Relaxed crystal structures

ThAs2 (Pnma), relaxed in r2SCAN+rVV10:
{"group": "Pnma", "cell": {"a": 7.329, "b": 4.018, "c": 9.78}, "sites": [["Th", "4c", 0.2028, 0.25, 0.1518], ["As", "4c", 0.0981, 0.25, 0.4575], ["As", "4c", 0.1029, 0.25, 0.8387]]}

Th2FeSi3 (P6/mmm), relaxed in r2SCAN+rVV10:
{"group": "P6/mmm", "cell": {"a": 8.149, "c": 4.161}, "sites": [["Th", "1a", 0, 0, 0], ["Th", "3f", 0.5, 0, 0], ["Fe", "2d", "1/3", "2/3", 0.5], ["Si", "6m", 0.1695, 0.339, 0.5]]}

CaTh2S3 (I4/mmm), relaxed in r2SCAN+rVV10:
{"group": "I4/mmm", "cell": {"a": 4.014, "c": 17.158}, "sites": [["Ca", "2a", 0, 0, 0], ["Th", "4e", 0, 0, 0.3282], ["S", "2b", 0, 0, 0.5], ["S", "4e", 0, 0, 0.1602]]}

Th2VN3 (Immm), relaxed in r2SCAN+rVV10:
{"group": "Immm", "cell": {"a": 3.835, "b": 3.53, "c": 13.021}, "sites": [["Th", "4i", 0, 0, 0.3535], ["V", "2a", 0, 0, 0], ["N", "4i", 0, 0, 0.1671], ["N", "2b", 0.5, 0, 0]]}

Th2NbN3 (Immm), relaxed in r2SCAN+rVV10:
{"group": "Immm", "cell": {"a": 4.024, "b": 3.49, "c": 13.218}, "sites": [["Th", "4i", 0, 0, 0.3489], ["Nb", "2a", 0, 0, 0], ["N", "4i", 0, 0, 0.1656], ["N", "2b", 0.5, 0, 0]]}

ThAsN (P4/nmm), relaxed in r2SCAN+rVV10:
{"group": "P4/nmm", "origin": 2, "cell": {"a": 4.079, "c": 7.556}, "sites": [["Th", "2c", 0.25, 0.25, 0.1524], ["N", "2a", 0.75, 0.25, 0], ["As", "2b", 0.75, 0.25, 0.5]]}

ThSbN (P4/nmm), relaxed in r2SCAN+rVV10:
{"group": "P4/nmm", "origin": 2, "cell": {"a": 4.256, "c": 7.741}, "sites": [["Th", "2c", 0.25, 0.25, 0.1393], ["N", "2a", 0.75, 0.25, 0], ["Sb", "2b", 0.75, 0.25, 0.5]]}

ThSbN (I4/mmm), relaxed in r2SCAN:
{"group": "I4/mmm", "cell": {"a": 4.265, "c": 15.581}, "sites": [["Th", "4e", 0, 0, 0.1806], ["N", "4d", 0, 0.5, 0.25], ["Sb", "4c", 0, 0.5, 0]]}

BiThN (P4/nmm), relaxed in r2SCAN:
{"group": "P4/nmm", "origin": 2, "cell": {"a": 4.358, "c": 7.833}, "sites": [["Th", "2c", 0.25, 0.25, 0.1326], ["N", "2a", 0.75, 0.25, 0], ["Bi", "2b", 0.75, 0.25, 0.5]]}

BiTh2SbN2 (Pccm), relaxed in r2SCAN:
{"group": "Pccm", "cell": {"a": 6.096, "b": 7.818, "c": 6.103}, "sites": [["Th", "4q", 0.2491, 0.1355, 0], ["N", "2e", 0, 0, 0.25], ["N", "2f", 0.5, 0, 0.25], ["Sb", "2g", 0, 0.5, 0.25], ["Bi", "2h", 0.5, 0.5, 0.25]]}

BiThN (P4/nmm), relaxed in r2SCAN:
{"group": "P4/nmm", "origin": 2, "cell": {"a": 4.276, "c": 7.947}, "sites": [["Bi", "2c", 0.25, 0.25, 0.4364], ["Th", "2c", 0.25, 0.25, 0.8667], ["N", "2a", 0.75, 0.25, 0]]}

ThAsN (I4/mmm), relaxed in r2SCAN:
{"group": "I4/mmm", "cell": {"a": 4.084, "c": 15.183}, "sites": [["Th", "4e", 0, 0, 0.174], ["N", "4d", 0, 0.5, 0.25], ["As", "4c", 0, 0.5, 0]]}
